Relaxed surfaces of AgGaSeS (Cc)

Miller indices refer to the conventional cell with roughly a = 8.4 Å, b = 8.4 Å, c = 6.8 Å, beta = 127.2°. A slab's termination, or an adsorbate's site, needn't be the most stable one. Unless it was free, the lattice is the bulk crystal's, which may come from another functional.

A (11-1) slab (6 Ag, 6 Ga, 6 S and 6 Se atoms), relaxed in r2SCAN+rVV10 with the first 8 atoms held:
24
Lattice="5.8615 0 0 -2.8987 6.0701 0 0 0 28.7808" pbc="T T F"
Ag 3.518 4.907 12.31
S 2.372 0.547 12.768
Ag 0.848 2.451 13.342
S 2.079 4.448 14.309
Ga 3.569 0.148 14.679
Se -0.971 2.062 15.281
Ga 3.544 3.918 15.986
Se -0.859 5.765 16.471
S -0.21 3.828 7.431
Ag 3.739 2.563 7.956
Ag -1.814 5.352 8.566
S 2.027 1.547 9.23
Ga 0.606 3.389 9.464
Se 1.991 5.268 10.167
Ga 3.568 1.077 10.888
Se -0.821 2.909 11.368
Ag 0.53 1.728 17.452
S 2.375 3.413 17.88
Ag 0.591 5.054 18.551
S 4.825 1.097 19.305
Ga 3.546 2.996 19.82
Ga 0.876 0.782 20.4
Se -0.954 4.776 20.663
Se 1.944 2.512 21.498

A (110) slab (6 Ag, 6 Ga, 6 S and 6 Se atoms), relaxed in r2SCAN+rVV10 with the first 10 atoms held:
24
Lattice="5.8615 0 0 -2.8766 6.0282 0 0 0 29.1599" pbc="T T F"
Se 2.148 5.566 11.669
Ag 3.833 3.653 12.345
Se 2.014 1.802 13.044
Ag 0.641 5.83 13.879
S -0.797 3.892 14.551
Ga 0.668 2.189 14.991
S 5.335 0.321 15.572
Ga 3.655 4.518 16.247
Se 2.126 2.759 16.815
Ag 3.811 0.846 17.491
Se 1.604 4.403 7.615
Ag -2.313 5.785 8.157
Ag 3.361 3.037 8.982
S 2.244 0.777 9.468
Ga 0.775 4.956 9.758
S -0.495 3.135 10.436
Ga 0.697 1.288 11.104
Se -0.905 5.034 18.191
Ag 0.803 3.231 19.102
S 5.18 1.227 19.605
Ga -2.207 5.424 20.183
Ga 3.322 1.65 20.762
S 2.419 3.674 20.959
Se -0.673 6.008 21.897

A (221) slab (12 Ag, 12 Ga, 12 S and 12 Se atoms), relaxed in r2SCAN+rVV10 with the first 16 atoms held:
48
Lattice="5.8615 0 0 0.1304 15.7293 0 0 0 24.463" pbc="T T F"
Se 2.17 8.385 11.144
S 2.502 12.184 11.144
Se 2.036 4.378 11.211
Ag 3.855 6.356 11.157
Ga 3.699 10.233 11.183
Ga 3.697 14.14 11.206
S 2.101 0.164 11.347
Ag 3.54 2.215 11.346
S 5.357 2.152 13.116
Ag 0.979 12.053 13.129
Se 5.155 14.082 13.116
Ga 0.692 0.2 13.155
Ga 0.69 4.107 13.178
Se 5.021 10.075 13.183
S 5.086 5.86 13.319
Ag 0.663 7.912 13.318
Se 2.146 12.728 6.731
S 2.385 0.766 7.02
Se 1.805 8.568 7.028
S 2.125 4.425 7.426
Ga 3.248 14.454 7.693
Ag 3.254 10.595 7.772
Ga 3.247 2.599 7.95
Ag 3.303 6.705 7.88
Ag 1.008 12.131 9.02
Ag 0.949 0.461 9.083
Ga 0.785 8.475 9.113
Se 5.187 2.578 9.23
Ga 0.715 4.606 9.215
S 5.373 6.5 9.19
Se 5.044 14.292 9.223
S 5.15 10.252 9.397
Se 2.174 4.034 15.082
S 2.511 7.861 15.05
Se 2.03 0.081 15.154
Ga 3.682 9.776 15.154
S 2.352 11.71 15.242
Ag 4.012 2.098 15.282
Ga 3.766 5.892 15.251
Ag 3.835 13.766 15.44
Ag 0.528 7.553 16.429
Ga 0.479 11.753 16.422
Ga 0.346 15.649 16.65
Ag 0.144 3.669 16.756
Se 5.121 9.888 17.083
S 5.51 13.607 17.339
Se 4.761 5.851 17.354
S 4.99 1.536 17.534

A (22-3) slab (12 Ag, 12 Ga, 12 S and 12 Se atoms), relaxed in r2SCAN+rVV10 with the first 16 atoms held:
48
Lattice="5.8615 0 0 0.042 15.8577 0 0 0 24.5134" pbc="T T F"
Se 2.04 2.117 11.112
Ga 0.582 0.212 11.248
S 2.35 6.095 11.244
Ag 0.826 8.083 11.173
Ga 0.648 12.079 11.225
Se 1.97 14.085 11.179
Ag 0.533 4.328 11.361
S 2.057 10.285 11.446
Ag 3.725 2.337 13.129
Se 4.869 8.339 13.135
Se 4.98 12.229 13.068
S 5.248 0.349 13.2
Ga 3.546 6.333 13.181
Ga 3.522 10.323 13.204
Ag 3.474 14.44 13.317
S 4.956 4.538 13.402
Se 2.108 13.603 6.75
Se 1.961 9.777 7.052
S 2.529 1.774 7.185
S 2.136 6.044 7.539
Ag 1.166 3.684 7.789
Ga 1.086 11.869 7.785
Ag 1.1 15.741 7.878
Ga 1.013 7.872 8.062
Ag 3.496 13.981 8.928
Ga 3.495 1.902 9.154
Se 4.893 3.938 9.237
Se 4.876 7.97 9.235
Ga 3.568 5.883 9.309
Ag 3.363 10.241 9.266
S 5.285 11.945 9.296
S 4.983 0.13 9.473
Se 1.864 2.602 15.045
Ga 0.599 0.617 15.13
Se 2.048 6.479 15.061
S 2.293 10.425 15.135
Ga 0.471 4.619 15.285
Ag 0.545 12.275 15.311
S 1.903 14.493 15.27
Ag 0.345 8.53 15.44
Ga 3.823 14.518 16.367
Ag 3.879 2.944 16.561
Ga 3.964 10.507 16.627
Ag 4.123 6.742 16.705
Se 4.993 0.533 17.029
S 5.39 4.692 17.268
Se 4.763 12.614 17.382
S 4.988 8.896 17.595

A (010) slab (6 Ag, 6 Ga, 6 S and 6 Se atoms), relaxed in r2SCAN+rVV10:
24
Lattice="6.6793 0 0 -1.6306 6.5548 0 0 0 25.1805" pbc="T T F"
Se 2.41 1.056 6.796
S 4.79 3.982 7.599
Ag -1.211 6.427 7.894
Ga 2.791 2.988 7.967
Ag 3.064 0.287 9.208
S 1.415 4.183 9.296
Ga -0.74 3.389 9.464
Se 5.636 1.012 9.72
Ag 2.5 3.263 11.402
Se 4.95 4.264 11.487
S 2.219 0.75 11.62
Ga 0.018 0.101 11.677
Ga 3.358 0.101 13.504
S 5.559 0.75 13.56
Se 1.61 4.264 13.693
Ag 5.84 3.263 13.779
Se 2.296 1.012 15.46
Ga 2.6 3.389 15.717
S 4.754 4.183 15.884
Ag 6.404 0.287 15.972
Ga -0.549 2.988 17.214
Ag 2.129 6.427 17.286
S 1.45 3.982 17.582
Se 5.749 1.056 18.385

A (20-1) slab (6 Ag, 6 Ga, 6 S and 6 Se atoms), relaxed in r2SCAN+rVV10 with the first 8 atoms held:
24
Lattice="6.7267 0 0 -1.5999 6.5337 0 0 0 25.0237" pbc="T T F"
Se -1.154 4.774 11.337
Ga 5.322 2.391 11.451
Ag 1.312 5.822 11.543
S 3.118 1.784 11.619
Se -0.247 1.604 13.405
Ga 2.008 2.414 13.519
Ag 4.448 5.493 13.611
S 2.072 4.7 13.687
Se 2.839 1.511 6.774
S -1.146 5.071 7.496
Ag 4.873 2.61 7.885
Ga 0.845 6.071 7.862
Ag 2.11 2.065 9.231
Se 2.265 4.819 9.292
Ga 4.501 5.718 9.381
S 6.305 1.462 9.602
Se 3.091 1.428 15.41
Ga 1.14 5.58 15.595
S -1.036 4.825 15.746
Ag 5.652 2.195 15.91
Ga 4.37 6.011 17.133
Ag 1.576 2.474 17.236
Se 2.263 5.002 17.632
S 6.345 1.338 18.171

A (11-1) slab (6 Ag, 6 Ga, 6 S and 6 Se atoms), relaxed in r2SCAN+rVV10 with the first 8 atoms held:
24
Lattice="5.8615 0 0 -2.8987 6.0701 0 0 0 28.7617" pbc="T T F"
S 2.079 4.448 12.31
Ga 3.569 0.148 12.679
Se -0.971 2.062 13.282
Ga 3.544 3.918 13.987
Se -0.859 5.765 14.472
Ag 0.533 1.708 15.42
S 2.35 3.419 15.879
Ag 0.826 5.323 16.452
S 2.018 1.595 7.289
Se 2.083 5.389 8.001
Ga 1.044 3.295 8.262
Ga 3.55 1.042 8.83
Se -0.986 3.041 9.396
Ag 3.38 5.173 10.286
S 2.396 0.6 10.782
Ag 0.769 2.469 11.259
S 4.97 1.239 17.422
Ga 3.554 2.992 17.778
Se -1.038 4.948 18.38
Ga 0.466 0.677 19.209
Se 1.926 2.613 19.526
Ag 0.873 4.967 20.097
Ag 3.724 1.607 20.869
S 5.56 0.184 21.249

A (110) slab (6 Ag, 6 Ga, 6 S and 6 Se atoms), relaxed in r2SCAN+rVV10 with the first 10 atoms held:
24
Lattice="5.8615 0 0 -2.8766 6.0282 0 0 0 29.1639" pbc="T T F"
Ag 3.54 2.61 11.673
S 2.101 0.672 12.345
Ga 0.69 4.997 12.786
S -0.505 3.129 13.366
Ga 0.692 1.297 14.042
Se 2.148 5.566 14.609
Ag 3.833 3.653 15.285
Se 2.014 1.802 15.984
Ag 0.641 5.83 16.819
S -0.797 3.892 17.491
S 2.181 3.468 7.258
S -0.546 5.839 8.042
Ga 3.229 1.836 8.268
Ga 0.726 4.126 8.835
Se -0.704 2.248 9.535
Ag 0.984 0.258 10.1
Se 2.007 4.596 10.837
Ga 0.664 2.2 17.924
S 5.361 0.301 18.491
Ga -2.114 4.565 19.273
Se 2.294 2.635 19.661
Ag 3.45 0.271 20.048
Ag 0.539 3.652 21.048
Se -1.339 5.174 21.425

A (010) slab (6 Ag, 6 Ga, 6 S and 6 Se atoms), relaxed in r2SCAN+rVV10:
24
Lattice="6.6793 0 0 -1.6306 6.5548 0 0 0 25.2093" pbc="T T F"
S 5.503 0.872 6.882
Se 1.7 4.228 7.457
Ga 2.198 6.518 7.911
Ag -0.64 2.997 7.998
Ag 6.463 0.082 9.041
Se 2.313 0.95 9.44
Ga 2.541 3.361 9.519
S 4.693 4.157 9.76
S 1.383 4.099 11.369
Se 5.797 1.002 11.573
Ga -0.794 3.414 11.584
Ag 3.343 0.044 11.757
Ag 2.528 3.321 13.453
Ga 0.022 0.137 13.626
Se 4.982 4.279 13.636
S 2.198 0.821 13.841
S 5.509 0.88 15.45
Ga 3.356 0.083 15.69
Se 1.498 4.228 15.769
Ag 5.647 3.359 16.168
Ag -1.455 6.274 17.211
Ga 3.013 3.24 17.298
Se 2.515 0.951 17.752
S 4.688 4.149 18.328

A (001) slab (6 Ag, 6 Ga, 6 S and 6 Se atoms), relaxed in r2SCAN+rVV10 with the first 10 atoms held:
24
Lattice="5.8615 0 0 -0.0221 5.8614 0 0 0 30.3642" pbc="T T F"
S 0.641 5.359 12.492
Se 3.586 2.028 12.581
Ga 5.115 0.687 13.853
Ag 2.079 3.841 13.871
S 3.896 5.079 15.137
Se 0.576 2.15 15.227
Ag 2.395 0.65 16.517
Ga 5.091 3.674 16.499
S 3.626 2.472 17.783
Se 0.688 5.002 17.873
S 3.276 2.485 7.025
Ag 5.042 2.067 8.559
Ga 2.534 3.367 8.808
Se 3.413 5.419 9.621
S 0.949 2.425 10.143
Ga 2.083 0.724 11.212
Ag 4.841 3.876 11.163
Ag 4.758 0.696 19.154
Ga 2.188 3.658 19.151
S 1.059 1.949 20.196
Se 3.554 4.841 20.726
Ga 2.637 1.007 21.55
Ag 5.152 2.353 21.79
Se 3.363 1.925 23.469

A (110) slab (8 Ag, 8 Ga, 8 S and 8 Se atoms), relaxed in r2SCAN+rVV10 with the first 12 atoms held:
32
Lattice="5.8615 0 0 -2.8766 6.0282 0 0 0 34.3052" pbc="T T F"
Ag 0.641 5.83 13.879
S -0.797 3.892 14.551
Ga 0.668 2.189 14.991
S 5.335 0.321 15.572
Ga 3.655 4.518 16.247
Se 2.126 2.759 16.815
Ag 3.811 0.846 17.491
Se -0.884 5.023 18.189
Ag 0.619 3.023 19.024
S 5.042 1.085 19.696
Ga -2.231 5.41 20.136
S 2.436 3.542 20.717
Se 1.613 4.383 7.604
Ag -2.302 5.761 8.159
Ag 3.367 3.01 8.97
S 2.25 0.754 9.473
Ga 0.781 4.932 9.747
S -0.486 3.107 10.425
Ga 0.707 1.266 11.115
Se 2.154 5.538 11.658
Ag 3.856 3.646 12.332
Se 2.018 1.807 13.056
Ga 3.639 1.715 21.383
Se -0.745 5.969 21.951
Ag 0.933 4.035 22.692
Se -0.92 2.214 23.333
Ag 0.826 0.436 24.229
S 2.322 4.462 24.77
Ga 3.661 2.617 25.336
Ga 0.45 4.875 25.909
S 2.419 0.87 26.11
Se -0.656 3.195 27.041

A (010) slab (10 Ag, 10 Ga, 10 S and 10 Se atoms), relaxed in r2SCAN+rVV10 with the first 16 atoms held:
40
Lattice="6.6793 0 0 -1.6306 6.5548 0 0 0 33.4855" pbc="T T F"
S 5.565 0.794 13.414
Ga 3.397 0.083 13.604
Se 1.653 4.239 13.7
Ag -0.8 3.277 13.828
Ag 0.016 0 15.505
Se 2.468 0.962 15.633
Ga 2.582 3.361 15.729
S 4.75 4.071 15.919
S 1.41 4.071 17.567
Ga -0.758 3.361 17.756
Se 5.808 0.962 17.852
Ag 3.355 0 17.98
Ag 2.54 3.277 19.657
Se 4.992 4.239 19.786
Ga 0.057 0.083 19.882
S 2.226 0.794 20.071
Se 2.522 1.051 6.824
S 4.849 3.982 7.588
Ag -1.119 6.408 7.836
Ga 2.848 3.001 7.978
Ag 3.092 0.324 9.288
S 1.463 4.193 9.301
Ga -0.685 3.376 9.452
Se 5.705 0.992 9.638
Ag 2.554 3.225 11.381
Se 5.001 4.23 11.481
Ga 0.051 0.066 11.595
S 2.243 0.733 11.705
S 5.582 0.733 21.78
Ga 3.391 0.066 21.891
Se 1.662 4.23 22.005
Ag -0.786 3.225 22.105
Se 2.365 0.992 23.847
Ga 2.655 3.376 24.034
Ag 6.432 0.324 24.197
S 4.803 4.193 24.184
Ga -0.492 3.001 25.508
Ag 2.221 6.408 25.649
S 1.509 3.982 25.898
Se 5.862 1.051 26.662

A (010) slab (10 Ag, 10 Ga, 10 S and 10 Se atoms), relaxed in r2SCAN+rVV10 with the first 16 atoms held:
40
Lattice="6.6793 0 0 -1.6306 6.5548 0 0 0 33.5143" pbc="T T F"
Ag 2.54 3.277 13.443
Se 4.992 4.239 13.571
Ga 0.057 0.083 13.667
S 2.226 0.794 13.857
S 5.565 0.794 15.505
Ga 3.397 0.083 15.695
Se 1.653 4.239 15.79
Ag -0.8 3.277 15.919
Ag 0.016 0 17.596
Se 2.468 0.962 17.724
Ga 2.582 3.361 17.82
S 4.75 4.071 18.009
S 1.41 4.071 19.657
Ga -0.758 3.361 19.847
Se 5.808 0.962 19.943
Ag 3.355 0 20.071
S 5.551 0.812 6.887
Se 1.741 4.187 7.446
Ga 2.238 6.472 7.914
Ag -0.594 2.948 7.974
Ag 6.498 0.058 9.069
Se 2.355 0.91 9.444
Ga 2.585 3.32 9.507
S 4.738 4.112 9.727
S 1.426 4.069 11.352
Ga -0.745 3.375 11.548
Se 5.839 0.964 11.605
Ag 3.381 0.017 11.768
Ag 2.565 3.295 21.746
Se 5.024 4.241 21.909
Ga 0.07 0.097 21.966
S 2.241 0.792 22.162
S 5.554 0.834 23.787
Ga 3.401 0.042 24.007
Se 1.54 4.188 24.07
Ag 5.682 3.335 24.446
Ag -1.409 6.226 25.541
Ga 3.053 3.195 25.6
Se 2.556 0.909 26.069
S 4.736 4.089 26.628

A (20-1) slab (10 Ag, 10 Ga, 10 S and 10 Se atoms), relaxed in r2SCAN+rVV10 with the first 16 atoms held:
40
Lattice="6.7267 0 0 -1.5999 6.5337 0 0 0 33.2969" pbc="T T F"
Se -0.247 1.604 13.405
Ga 2.008 2.414 13.519
Ag 4.448 5.493 13.611
S 2.072 4.7 13.687
Se 3.047 1.477 15.473
Ga 1.196 5.628 15.588
Ag 5.513 2.526 15.679
S -1.008 5.022 15.755
Se 2.354 4.841 17.541
Ag 1.922 2.197 17.748
Ga 4.609 5.652 17.656
S 6.273 1.403 17.824
Se -1.079 4.715 19.61
Ga 5.397 2.332 19.724
Ag 1.387 5.763 19.816
S 3.193 1.725 19.892
Se 2.835 1.513 6.749
S -1.168 5.078 7.499
Ag 4.86 2.612 7.882
Ga 0.822 6.086 7.855
Ag 2.085 2.103 9.188
Se 2.235 4.847 9.304
Ga 4.479 5.728 9.382
S 6.298 1.472 9.594
Se 5.539 4.782 11.345
Ga 5.331 2.398 11.454
S 3.107 1.808 11.578
Ag 1.276 5.841 11.572
Se -0.193 1.618 21.738
Ga 2.088 2.38 21.771
Ag 4.531 5.511 21.859
S 2.156 4.659 21.977
Se 3.162 1.393 23.68
Ga 1.212 5.547 23.876
S -0.975 4.81 24.015
Ag 5.681 2.206 24.267
Ga 4.438 5.984 25.422
Ag 1.647 2.435 25.505
Se 2.333 4.968 25.914
S -0.289 1.294 26.48

A (11-1) slab (8 Ag, 8 Ga, 8 S and 8 Se atoms), relaxed in r2SCAN+rVV10 with the first 11 atoms held:
32
Lattice="5.8615 0 0 -2.8987 6.0701 0 0 0 33.8905" pbc="T T F"
S 2.079 4.448 14.309
Ga 3.569 0.148 14.679
Se -0.971 2.062 15.281
Ga 3.544 3.918 15.986
Se -0.859 5.765 16.471
Ag 0.533 1.708 17.419
S 2.35 3.419 17.878
Ag 0.826 5.323 18.451
S 4.956 1.25 19.419
Ga 3.546 3.019 19.789
Se -0.993 4.933 20.391
S -0.241 3.799 7.431
Ag 3.705 2.547 7.967
Ag -1.827 5.342 8.559
S 1.998 1.534 9.247
Ga 0.569 3.369 9.47
Se 1.953 5.264 10.134
Ga 3.544 1.065 10.903
Se -0.834 2.888 11.39
Ag 3.462 4.885 12.256
S 2.353 0.508 12.775
Ag 0.873 2.441 13.349
Ga 0.553 0.719 21.089
Se 2.003 2.567 21.579
Ag 0.496 4.602 22.571
S 5.25 0.206 22.985
Ag 3.462 1.843 23.647
S -1.071 3.958 24.418
Ga -2.344 5.862 24.929
Ga 0.849 3.647 25.503
Se 1.919 1.572 25.767
Se 1.911 5.379 26.604
